Relaxed structures: Hf3Nb on amorphous Al2O3

The learned potential PET-MAD made the oxide and the electrode by melting and quenching. DFT then relaxed the atoms toward forces of 0.1 eV/Å.

A periodic stack of oxide and electrode (Al58Hf43Nb14O87), relaxed in r2SCAN:
202
Lattice="10.5 0 0 0 10.5 0 0 0 26.3134" pbc="T T T"
O 10.273 9.995 0.025
O 7.846 8.288 0.276
Al 10.246 3.232 0.472
O 7.281 5.521 0.844
O 2.136 5.92 0.784
Al 0.47 6.258 0.821
O 1.497 3.103 1.209
O 9.362 1.825 1.316
O 4.381 4.459 1.316
O 6.661 2.972 1.409
O 10.104 4.808 1.462
O 2.906 9.38 1.456
Al 10.232 0.27 1.639
O 6.888 0.153 1.681
Al 5.108 10.286 1.735
Al 7.695 1.676 1.928
Al 7.509 8.921 1.939
O 4.151 1.502 1.954
O 0.463 7.676 1.984
Al 3.083 5.374 2.111
O 5.77 8.503 2.078
O 1.228 0.861 2.242
Al 5.034 3.013 2.193
Al 2.115 8.176 2.446
Al 7.344 5.855 2.579
O 9.087 9.785 2.723
O 8.212 7.394 2.788
O 3.348 6.996 2.894
Al 2.792 0.233 2.999
Al 1.637 2.583 2.95
Al 9.849 4.52 3.206
O 2.579 4.225 3.416
Al 9.839 7.65 3.394
Al 4.906 7.753 3.442
O 8.115 4.5 3.456
O 5.871 6.207 3.475
O 4.437 10.073 3.456
O 7.853 1.782 3.681
O 0.122 3.076 3.829
O 5.583 3.457 3.819
O 1.838 9.325 3.756
O 10.393 5.994 3.899
O 2.445 1.55 4.198
Al 8.356 0.171 4.282
Al 7.401 3.275 4.685
Al 5.449 4.999 4.677
O 9.989 0.44 4.946
O 6.942 9.959 4.877
O 10.412 8.135 5.037
Al 0.774 9.674 5.123
Al 5.211 10.051 5.103
Al 2.726 4.544 5.191
O 4.76 8.285 5.16
Al 10.19 2.191 5.358
O 4.026 5.718 5.374
Al 0.134 6.368 5.633
O 6.612 4.474 5.837
O 8.669 2.833 5.909
Al 2.662 1.461 5.978
O 4.409 0.8 6.086
O 1.409 5.238 6.077
O 3.269 3.204 6.203
O 1.866 10.262 6.354
O 0.98 2.19 6.514
O 9.21 6.032 6.483
Al 4.284 7.176 6.475
O 5.78 6.712 7.262
O 2.85 7.748 7.32
Al 6.285 4.97 7.573
Hf 4.87 2.206 7.682
Al 2.249 9.399 7.908
Hf 1.965 3.914 7.987
Hf 8.227 2.712 8.07
Hf 0.45 1.243 8.443
Hf 9.299 5.835 8.379
Hf 7.16 10.367 8.592
Hf 6.535 7.4 9.088
Hf 2.256 6.879 9.284
Hf 9.611 9.008 9.464
Nb 4.348 4.534 9.639
Nb 2.906 1.927 9.787
Hf 4.562 9.556 9.787
Nb 10.24 3.563 9.971
Hf 7.175 4.614 10.198
Hf 5.856 1.742 10.444
Hf 1.781 9.8 10.564
Nb 8.658 1.276 10.832
Hf 10 6.603 11.071
Nb 4.516 6.936 11.298
Nb 7.049 9.47 11.289
Hf 2.026 4.736 11.443
Nb 0.543 1.673 11.746
Nb 3.231 2.335 12.414
Nb 2.131 7.672 12.442
Hf 5.267 4.341 12.491
Hf 7.32 6.789 12.639
Hf 9.93 9.223 12.568
Hf 8.724 3.972 12.659
Hf 4.365 10.056 12.792
Nb 6.36 1.72 13.18
Hf 9.195 1.37 13.945
Hf 10.182 6.543 13.911
Nb 3.011 5.59 13.983
Hf 1.646 0.433 14.088
Nb 4.915 7.473 14.239
Hf 7.199 9.675 14.214
Hf 0.909 3.517 14.311
Hf 3.817 2.674 15.158
Hf 6.021 4.954 15.425
Hf 2.539 8.266 15.429
Hf 7.681 7.351 15.739
Nb 4.948 10.385 15.683
Hf 8.942 4.288 15.799
Hf 10.242 9.241 15.855
Hf 6.782 2.049 15.963
Hf 0.611 6.037 16.436
Nb 9.766 1.496 16.614
Hf 3.351 5.405 16.761
Hf 2.47 0.533 17.071
Hf 4.9 8.041 17.386
Hf 7.578 10.042 17.503
Hf 1.085 3.286 17.589
Hf 7.09 5.839 18.111
Al 9.447 7.718 18.11
Hf 4.811 3.254 18.173
Hf 2.034 7.77 18.36
Hf 8.061 2.994 18.463
Al 9.786 5.274 18.838
Hf 0.182 10.233 18.757
O 3.963 8.23 19.216
O 6.311 4.199 19.467
O 7.157 9.885 19.622
O 10.386 8.378 19.821
Al 2.241 2.064 19.901
O 3.6 3.31 19.89
Al 2.888 5.062 19.923
O 6.504 6.828 19.899
O 0.686 3.081 20.126
O 8.274 2.288 20.335
O 2.106 6.901 20.324
Al 6.651 8.449 20.485
O 0.617 0.568 20.659
Al 7.327 0.824 20.674
Al 5.926 5.384 20.702
O 10.166 5.547 20.689
Al 0.441 7.118 20.94
Al 9.874 1.798 21.012
O 4.258 5.77 20.996
Al 3.633 7.881 20.999
O 5.823 0.997 21.526
O 5.201 8.799 21.456
O 2.833 1.508 21.584
O 8.772 0.332 21.658
Al 0.406 4.264 21.72
O 2.115 4.66 21.73
O 2.517 9.157 21.713
Al 1.747 0.182 21.926
O 7.728 8.183 21.954
Al 4.45 1.867 22.171
O 10.341 2.715 22.44
O 6.529 5.535 22.389
Al 3.487 5.239 22.621
O 4.793 3.542 22.663
O 0.521 7.36 22.734
O 3.299 7.141 22.795
Al 8.538 9.559 22.814
Al 5.502 9.822 22.927
Al 6.88 7.132 23.118
Al 1.928 8.399 23.248
O 7.747 2.972 23.315
Al 6.358 4.033 23.36
O 10.065 4.938 23.449
O 1.086 10.179 23.493
O 4.503 0.696 23.643
O 7.096 10.294 23.583
O 5.583 8.124 23.853
Al 9.567 3.227 23.992
Al 9.784 6.629 23.957
O 9.316 8.639 24.056
Al 7.619 1.382 24.153
O 9.317 1.196 24.388
O 3.615 5.393 24.393
O 7.869 6.565 24.46
Al 4.122 7.21 24.497
Al 0.41 0.616 24.891
O 2.822 8.455 24.886
O 6.083 4.4 25.071
O 0.636 2.641 25.232
Al 4.889 1.373 25.279
O 6.548 1.867 25.416
O 3.85 2.839 25.589
O 2.078 0.669 25.715
O 8.874 3.65 25.692
O 10.277 6.987 25.697
Al 4.476 4.761 25.801
Al 9.391 8.57 25.775
O 5.108 6.637 25.924
Al 6.89 6.826 25.99
Al 2.227 2.394 26.08
Al 3.048 9.751 26.066
O 4.689 10.383 26.239
Al 7.234 3.837 26.272

A periodic stack of oxide and electrode (Al58Hf43Nb14O87), relaxed in r2SCAN:
202
Lattice="10.5 0 0 0 10.5 0 0 0 26.8311" pbc="T T T"
O 6.157 3.582 0.135
Al 8.997 8.906 0.096
O 3.623 4.432 0.284
O 9.294 5.268 0.306
Al 5.957 1.869 0.394
O 4.2 1.475 0.488
O 6.484 6.004 0.452
Al 3.055 6.187 0.456
Al 0.715 0.741 0.62
Al 3.806 10.178 0.614
Al 7.607 4.566 0.735
Al 3.072 2.844 0.81
O 2.013 10.067 0.902
Al 5.937 7.608 1.209
Al 1.308 8.165 1.245
O 1.447 6.136 1.344
O 10.014 8.345 1.502
O 5.163 9.478 1.555
Al 10.385 5.505 1.697
O 4.234 6.836 1.75
O 6.462 1.465 2.064
O 0.199 1.276 2.237
O 7.964 4.057 2.348
O 2.65 2.944 2.545
O 8.263 9.849 2.464
Al 6.485 10.181 2.571
O 6.855 7.822 2.721
O 0.056 4.047 2.801
O 9.346 6.293 2.938
O 2.022 8.19 2.886
Al 8.707 8.014 3.02
Al 9.434 0.432 3.207
Al 0.975 2.599 3.176
Al 7.057 2.792 3.156
Al 3.344 7.009 3.289
O 5.514 3.869 3.482
Al 3.743 3.762 3.816
Al 9.164 4.71 3.789
O 8.408 1.709 3.872
O 2.858 5.384 4.013
O 6.063 9.866 4.239
Al 1.371 8.99 4.333
O 10.334 9.821 4.262
O 4.331 7.795 4.532
Al 6.117 8.038 4.468
O 1.02 1.939 4.827
O 7.825 3.887 4.797
Al 6.304 4.805 4.84
O 8.627 8.151 4.835
O 6.774 6.431 4.911
O 3.707 2.498 5.027
O 2.602 10.032 5.031
O 10.4 5.097 5.261
Al 1.62 5.787 5.392
O 1.74 7.591 5.399
Al 2.621 1.247 5.634
Al 7.967 1.959 5.617
O 6.197 1.801 5.738
Al 3.476 8.659 5.926
O 8.033 0.205 6.046
O 5.116 4.485 6.03
Al 9.313 9.471 6.002
Al 6.237 10.382 5.959
Al 7.88 7.217 6.258
O 6.471 8.435 6.337
Al 0.326 1.74 6.573
Al 4.857 2.736 6.561
O 9.278 2.706 6.566
Al 9.539 4.529 6.725
O 2.408 5.029 6.747
O 4.578 9.959 6.706
O 0.07 10.48 6.821
O 8.211 5.616 7.008
O 3.717 7.561 7.347
O 8.974 8.249 7.309
Hf 4.357 5.503 7.674
Hf 2.062 3.441 8.111
O 0.007 4.43 8.193
Hf 5.502 8.545 8.332
Hf 3.793 0.717 8.428
Hf 0.846 10.441 8.795
Nb 7.194 5.127 8.9
Al 8.998 8.301 9.149
Hf 9.65 2.662 9.242
Hf 2.587 7.585 9.197
Nb 4.922 3.357 9.37
Hf 6.677 0.917 9.647
Hf 0.165 5.525 10.043
Nb 1.801 2.086 10.602
Hf 5.307 6.417 10.625
Hf 4.05 9.558 10.742
Nb 9.455 0.366 10.93
Nb 7.364 3.516 10.898
Hf 2.852 4.747 10.91
Hf 0.551 8.448 11.161
Hf 6.966 9.047 11.322
Hf 8.262 6.273 11.55
Hf 4.566 1.885 11.801
Hf 10.099 3.373 12.162
Nb 3.056 7.277 12.369
Nb 1.815 0.358 12.56
Hf 7.399 1.427 12.68
Nb 5.332 4.442 12.987
Hf 0.459 6.085 13.143
Hf 9.117 8.851 13.288
Hf 2.375 3.252 13.575
Hf 6.047 7.124 13.611
Hf 4.256 9.832 13.734
Nb 7.894 4.425 14.063
Hf 10.127 1.229 14.298
Hf 1.495 8.655 14.516
Hf 5.229 2.186 14.808
Hf 6.995 9.948 14.907
Hf 2.968 5.989 15.186
Hf 0.023 4.061 15.485
Nb 2.375 0.859 15.569
Hf 8.34 7.009 15.584
Hf 5.95 4.981 16.048
Nb 9.74 9.579 16.047
Hf 4.84 8.2 16.21
Nb 3.035 3.394 16.404
Hf 7.827 2.174 16.492
Hf 0.432 6.876 16.999
Nb 4.964 0.443 17.089
Hf 0.083 1.616 17.251
Hf 2.371 9.119 17.594
Hf 8.629 4.858 17.817
Hf 7.525 9.702 17.808
Al 6.696 6.977 17.941
Hf 1.174 4.309 18.276
Hf 3.834 6.102 18.315
Hf 5.526 3.04 18.487
Hf 2.767 1.407 18.588
Al 10.313 9.691 18.826
Nb 4.905 8.936 19.077
O 1.021 2.494 19.326
O 7.518 6.08 19.558
O 8.524 10.094 19.573
Hf 8.171 1.585 19.653
Al 1.014 6.647 19.887
O 4.769 4.452 19.982
O 2.219 5.18 19.997
O 4.899 6.972 19.952
O 6.422 2.377 20.318
Al 5.965 5.674 20.414
Al 2.129 9.332 20.46
O 0.326 9.656 20.589
Al 0.618 2.901 21.031
Al 3.351 4.26 21.063
Al 8.28 6.67 21.051
O 10.016 6.929 21.063
O 2.006 7.614 21.135
O 9.613 1.962 21.275
O 5.383 9.298 21.284
O 2.407 2.743 21.483
Al 9.885 8.652 21.628
O 8.129 8.32 21.781
O 7.377 0.678 22.045
Al 5.996 2.031 22.045
O 0.276 4.285 22.017
O 7.021 5.681 21.952
O 2.648 10.026 22.101
Al 6.883 9.489 22.171
O 4.696 3.341 22.317
O 3.387 5.432 22.504
Al 2.593 6.988 22.64
Al 8.618 1.768 22.729
Al 4.388 9.619 22.705
O 4.672 0.955 22.845
Al 3.296 2.079 22.899
O 7.322 2.999 22.939
O 10.486 9.229 23.159
Al 7.278 4.686 23.428
Al 1.462 10.231 23.397
Al 0.129 5.128 23.455
O 3.743 8.043 23.488
Al 4.316 4.464 23.65
O 1.074 6.654 23.689
O 1.773 1.408 23.797
O 6.143 9.38 23.798
O 8.888 5.069 24.146
O 9.295 1.349 24.23
O 3.248 3.275 24.396
O 5.818 4.827 24.499
Al 0.431 8.138 24.532
O 1.865 9.177 24.756
O 0.58 4.088 24.909
Al 1.679 2.717 24.998
Al 3.384 8.142 25.281
Al 6.219 9.637 25.537
Al 9.504 4.301 25.684
O 9.717 7.995 25.666
Al 8.584 1.335 25.791
O 4.15 6.461 25.786
O 4.447 9.476 25.903
O 6.83 0.814 26.039
Al 5.269 5.08 26.293
O 8.615 2.989 26.375
O 9.635 0.186 26.74
O 1.608 2.187 26.72
O 2.357 7.762 26.711
O 7.168 8.685 26.761

A periodic stack of oxide and electrode (Al58Hf43Nb14O87), relaxed in r2SCAN:
202
Lattice="10.5 0 0 0 10.5 0 0 0 27.0121" pbc="T T T"
Al 5.779 8.474 0.039
O 2.621 0.177 0.068
O 6.827 3.839 0.339
O 5.834 10.152 0.281
O 7.422 7.879 0.441
Al 5.119 3.903 0.457
O 0.238 1.398 0.713
Al 2.309 5.158 0.674
O 4.344 7.745 0.788
Al 0.494 3.193 0.882
Al 5.735 1.141 1.069
O 1.005 9.012 1.199
Al 7.844 3.31 1.61
O 2.159 3.461 1.561
O 7.417 1.52 1.782
Al 0.956 0.196 1.86
O 9.595 3.671 1.895
O 1.534 6.13 1.933
Al 0.315 7.447 1.888
O 4.749 3.902 2.242
Al 7.662 7.478 2.158
O 4.68 1.302 2.486
O 6.111 6.697 2.529
O 9.209 6.661 2.472
Al 4.494 7.474 2.524
Al 3.371 2.646 2.633
O 2.253 0.852 2.798
O 9.999 0.176 2.937
Al 8.196 0.323 2.897
O 7.475 4.453 2.918
O 7.649 9.082 2.983
Al 5.798 5.027 3.141
Al 3.731 0.033 3.259
Al 9.251 4.936 3.325
O 3.702 6.247 3.505
O 4.392 8.933 3.469
Al 1.896 6.152 3.692
O 0.978 7.758 3.743
O 0.362 5.159 4.123
O 3.081 2.903 4.415
O 8.193 1 4.549
Al 10.021 0.403 4.761
Al 7.69 8.646 4.803
O 5.65 5.136 4.883
O 3.955 0.309 4.965
O 0.164 2.06 5.044
O 7.647 6.961 5.046
O 8.684 4.351 5.11
O 9.282 9.233 5.132
Al 0.313 8.398 5.247
O 2.334 5.645 5.44
O 6.473 9.732 5.444
Al 4.749 9.276 5.516
Al 4.074 1.897 5.615
Al 1.643 2.9 5.571
Al 7.284 5.377 5.605
Al 4.109 5.895 5.567
O 0.97 10.046 5.646
Al 0.643 5.524 5.893
Al 9.481 3.044 6.013
Al 7.163 0.913 6.118
O 5.748 2.236 6.101
O 4.195 7.633 6.072
O 0.113 7.095 6.452
O 0.483 3.929 6.611
O 2.73 2.15 6.756
O 8.601 1.832 6.934
O 4.351 4.819 7.067
O 7.082 4.729 7.234
O 4.511 9.868 7.238
Al 5.683 3.514 7.503
Al 1.06 10.263 7.452
Hf 3.404 8.356 8.029
Hf 10.228 7.692 8.563
Hf 5.598 0.068 8.788
Hf 8.722 0.653 8.768
Hf 2.753 2.037 8.846
Hf 3.899 5.107 9.059
Hf 7.476 5.387 9.137
Nb 7.547 8.397 9.63
Hf 0.474 4.287 9.828
Nb 1.644 9.652 9.841
Hf 5.431 2.727 10.309
Hf 2.007 6.909 10.628
Hf 4.779 8.199 10.696
Hf 0.506 1.411 10.93
Nb 3.71 0.524 11.05
Hf 8.348 2.993 11.02
Nb 9.469 6.307 11.025
Nb 9.742 8.877 11.272
Hf 7.021 0.113 11.504
Hf 5.663 5.332 11.548
Hf 2.829 3.753 11.624
Hf 7.15 7.674 12.495
Nb 0.134 3.384 12.734
Hf 1.805 9.022 12.967
Hf 4.699 1.914 13.181
Hf 0.788 6.136 13.309
Nb 4.81 9.461 13.348
Hf 9.568 0.388 13.489
Hf 3.791 6.725 13.573
Hf 8.424 5.149 13.661
Nb 1.916 1.219 13.888
Hf 7.545 2.205 13.911
Nb 5.557 4.429 14.222
Hf 9.187 8.052 14.56
Hf 2.539 3.989 14.773
Nb 6.77 9.95 15.042
Hf 6.358 7.043 15.485
Nb 3.672 9.49 15.501
Hf 10.309 2.701 15.618
Nb 0.36 9.766 16.01
Hf 5.073 1.849 16.134
Hf 2.127 7.018 16.116
Nb 7.393 4.001 16.2
Hf 9.752 5.778 16.388
Hf 8.13 1.019 16.639
Nb 2.227 1.833 16.764
Hf 4.508 4.756 16.907
Hf 8.259 8.723 17.486
Hf 1.698 4.577 17.937
Hf 2.524 9.675 17.886
Hf 4.461 7.464 18.023
Hf 5.644 10.076 18.01
Hf 9.292 3.597 18.257
Al 6.396 2.897 18.386
Hf 7.214 5.986 18.364
Hf 0.274 7.721 18.447
Hf 10.483 0.649 18.541
Hf 3.78 2.245 18.887
O 9.437 2.161 19.618
O 5.742 2.5 20.125
O 1.945 4.816 20.087
O 4.02 7.592 20.174
O 5.534 10.041 20.23
Al 2.625 6.467 20.317
O 7.411 5.918 20.479
O 1.1 7.42 20.51
Al 8.657 7.207 20.737
Al 1.145 9.234 20.746
Al 6.365 0.963 20.867
O 1.029 2.208 21.075
Al 4.319 9.076 21.122
O 10.328 10.478 21.052
O 2.786 10.058 21.163
Al 9.755 1.75 21.279
O 3.396 2.55 21.269
O 8.015 0.852 21.412
Al 1.957 3.678 21.388
Al 2.311 1.153 21.736
O 4.758 4.92 21.706
Al 6.514 5.252 21.815
Al 8.799 9.832 21.785
Al 5.078 3.093 21.907
O 7.831 8.375 21.949
O 9.676 6.447 22.112
O 2.594 6.385 22.16
O 5.427 1.274 22.311
O 6.927 3.62 22.321
Al 0.918 6.956 22.507
O 0.942 8.718 22.617
O 9.689 2.616 22.818
O 4.532 8.427 22.807
Al 4.284 6.385 22.851
O 6.184 6.486 23.024
O 1.788 3.789 23.171
O 1.513 0.911 23.319
Al 6.959 7.985 23.527
O 9.289 10.17 23.496
Al 8.154 3.166 23.563
O 4.655 3.129 23.778
Al 9.215 6.123 23.821
Al 0.563 9.956 23.762
Al 5.51 1.587 24.013
Al 0.75 2.46 23.982
O 6.573 9.633 24.13
Al 3.205 3.958 24.338
O 8.583 4.643 24.321
O 0.425 6.393 24.277
O 7.262 1.766 24.416
O 3.724 5.705 24.439
Al 4.647 9.211 24.486
Al 7.97 0.138 24.6
O 8.348 7.51 24.619
O 4.387 0.494 24.818
O 10.147 1.869 25.201
O 2.437 2.676 25.336
O 3.185 8.563 25.3
O 5.455 7.777 25.438
O 0.705 9.711 25.505
Al 3.824 6.846 25.927
Al 0.582 6.197 26.009
Al 3.396 1.357 26.081
O 8.714 10.03 26.139
Al 10.239 0.54 26.255
Al 8.7 8.174 26.255
O 2.119 6.798 26.581
Al 2.05 9.071 26.581
O 0.796 4.585 26.761
O 3.958 5.12 26.945
O 4.715 2.217 26.997
O 10.022 7.249 26.953

A periodic stack of oxide and electrode (Al58Hf43Nb14O87), relaxed in r2SCAN:
202
Lattice="10.5 0 0 0 10.5 0 0 0 27.3316" pbc="T T T"
O 1.758 1.778 0.103
Al 1.45 8.579 0.159
Al 3.633 1.693 0.405
O 7.901 10.123 0.393
O 4.571 3.218 0.498
Al 1.975 5.93 0.638
O 5.022 0.412 0.715
Al 9.242 5.689 0.732
O 5.659 7.977 0.652
Al 4.393 9.261 0.817
O 8.615 3.961 0.914
Al 6.189 3.676 1.059
O 9.871 1.224 1.236
Al 9.699 9.963 1.195
Al 6.671 0.509 1.272
O 8.172 6.816 1.345
O 0.344 5.504 1.356
O 1.075 9.839 1.431
O 2.204 7.488 1.491
O 7.01 2.211 1.677
Al 1.197 1.125 1.756
O 5.791 5.258 1.934
Al 6.599 6.985 1.903
Al 9.011 2.545 2.029
O 2.576 4.886 2.107
O 2.917 1.642 2.194
O 3.927 9.324 2.531
Al 4.168 5.152 2.738
O 0.133 3.088 2.784
Al 0.979 4.611 2.814
O 9.263 9.288 2.773
O 6.618 10.362 2.946
Al 2.861 7.997 2.996
O 4.115 6.781 3.433
O 6.788 7.78 3.541
O 0.704 0.543 3.64
O 8.652 1.961 3.671
Al 3.437 2.27 3.749
Al 4.959 10.065 3.792
Al 0.164 9.383 3.92
O 4.237 3.94 4.002
Al 7.928 9.263 3.988
O 4.869 1.273 4.124
Al 6.911 1.524 4.09
O 1.601 8.265 4.218
Al 0.024 2.012 4.34
O 0.983 5.16 4.487
O 1.96 2.739 4.623
Al 5.384 7.352 4.603
O 6.61 3.076 4.915
O 4.808 8.9 5.052
O 7.465 0.148 5.162
O 9.428 8.915 5.177
Al 5.316 4.157 5.531
O 5.763 5.949 5.549
Al 2.312 4.262 5.567
O 8.925 4.536 5.643
Al 1.863 7.406 5.821
O 9.931 1.631 6.038
Al 10.421 5.209 5.976
O 2.857 5.973 6.085
Al 7.761 3.473 6.238
O 0.243 6.906 6.394
O 3.834 3.692 6.518
Al 8.44 0.663 6.557
O 0.993 4.01 6.873
Al 9.509 8.248 6.916
O 1.948 1.186 6.966
O 2.404 8.644 6.951
O 6.42 4.269 7.118
O 7.657 2.056 7.28
Al 6.511 6.12 7.321
O 8.046 7.144 7.286
Al 0.415 2.087 7.542
O 8.517 9.745 7.588
Al 1.787 10.137 7.905
Hf 3.319 2.265 8.02
Hf 3.75 5.434 8.131
Hf 4.014 8.337 8.319
Hf 7.021 8.713 8.721
Hf 6.305 2.7 8.855
Hf 1.117 7.465 8.961
Hf 1.008 4.513 9.165
Nb 4.815 0.159 9.348
Hf 8.926 6.306 9.271
Hf 9.909 9.839 9.46
Hf 8.974 3.228 10.271
Hf 6.175 5.837 10.312
Hf 1.096 1.875 10.415
Hf 3.768 3.813 10.573
Hf 2.244 9.66 10.631
Hf 7.404 0.604 10.919
Hf 3.168 6.729 11.074
Nb 8.271 8.282 11.259
Hf 5.319 8.855 11.69
Hf 4.313 1.171 11.941
Nb 6.534 3.223 11.97
Nb 0.421 7.591 12
Nb 8.597 5.454 12.098
Hf 1.105 4.42 12.202
Hf 10.066 10.488 12.511
Nb 5.377 6.293 12.975
Nb 1.721 1.529 13.343
Hf 9.17 2.891 13.339
Hf 2.658 9.142 13.477
Hf 4.049 3.664 13.597
Hf 6.952 0.572 13.717
Hf 7.869 7.936 13.969
Hf 10.017 5.717 14.418
Hf 2.508 6.328 14.499
Hf 7.034 4.829 14.717
Hf 4.109 0.928 15.022
Hf 0.151 8.692 15.026
Hf 5.146 8.215 15.089
Hf 1.483 3.557 15.466
Hf 9.445 1.138 15.783
Nb 4.527 4.943 15.982
Nb 1.697 0.502 16.173
Hf 6.405 2.222 16.218
Hf 7.332 9.787 16.383
Nb 2.621 8.352 16.808
Nb 0.426 6.432 16.901
Hf 8.952 3.95 16.957
Hf 7.909 6.946 17.04
Nb 3.558 2.461 17.52
Nb 4.975 7.159 17.747
Hf 4.766 10.309 17.791
Hf 10.354 9.484 17.935
Hf 2.641 5.248 17.97
Hf 6.311 4.58 18.085
Hf 0.606 2.337 18.171
O 9.454 7.514 18.331
Hf 7.964 1.324 18.532
Nb 2.387 0.494 19.083
Al 9.524 4.492 19.741
O 2.306 4.701 19.928
Al 9.686 7.414 20.064
O 0.305 8.816 20.115
O 0.109 3.002 20.396
Al 4.884 6.431 20.356
O 10.443 5.886 20.496
Al 1.932 3.095 20.72
O 8.568 0.873 20.793
O 2.211 1.364 21.107
O 8.401 8.14 21.071
O 8.439 4.038 21.242
Al 1.819 5.763 21.294
Al 9.216 2.417 21.396
O 6.349 6.162 21.37
O 3.512 6.636 21.549
Al 1.081 8.854 21.67
Al 8.735 9.817 21.682
O 2.712 9.419 21.925
O 1.869 4.147 22.249
Al 3.278 0.71 22.327
Al 7.286 4.951 22.304
O 1.179 7.17 22.349
Al 7.043 7.674 22.254
O 10.33 9.741 22.59
Al 3.689 8.056 22.702
O 5.439 8.306 22.767
O 3.819 2.361 22.907
O 7.499 9.532 22.919
O 9.441 2.181 23.143
O 6.556 3.734 23.243
O 7.818 6.399 23.344
O 4.227 10.435 23.595
Al 5.35 2.654 23.825
Al 2.77 3.788 23.797
Al 5.934 9.888 23.761
Al 0.86 6.448 23.96
O 10.116 5.166 24.059
O 6.526 1.229 24.185
Al 10.242 3.417 24.24
O 2.36 5.551 24.324
Al 8.282 1.455 24.383
O 3.153 8.095 24.436
Al 10.478 9.565 24.36
O 10.205 7.764 24.522
O 1.381 2.827 24.667
Al 8.824 6.593 24.803
O 4.283 3.688 24.875
O 1.426 10.368 24.968
O 9.019 10.424 25.037
Al 3.601 9.798 25.251
O 8.915 2.821 25.422
O 5.46 9.279 25.44
Al 3.12 6.619 25.562
Al 1.859 1.434 25.718
O 4.992 6.365 25.71
O 7.702 7.821 25.726
O 3.579 1.063 25.927
Al 5.966 7.74 26.142
Al 4.708 4.553 26.343
O 8.959 5.557 26.292
Al 8.531 9.254 26.326
Al 8.197 3.991 26.476
O 1.547 7.044 26.491
O 6.494 4.171 26.682
O 3.211 5.307 26.909
O 3.134 9.138 26.941
O 10.089 8.912 27.087
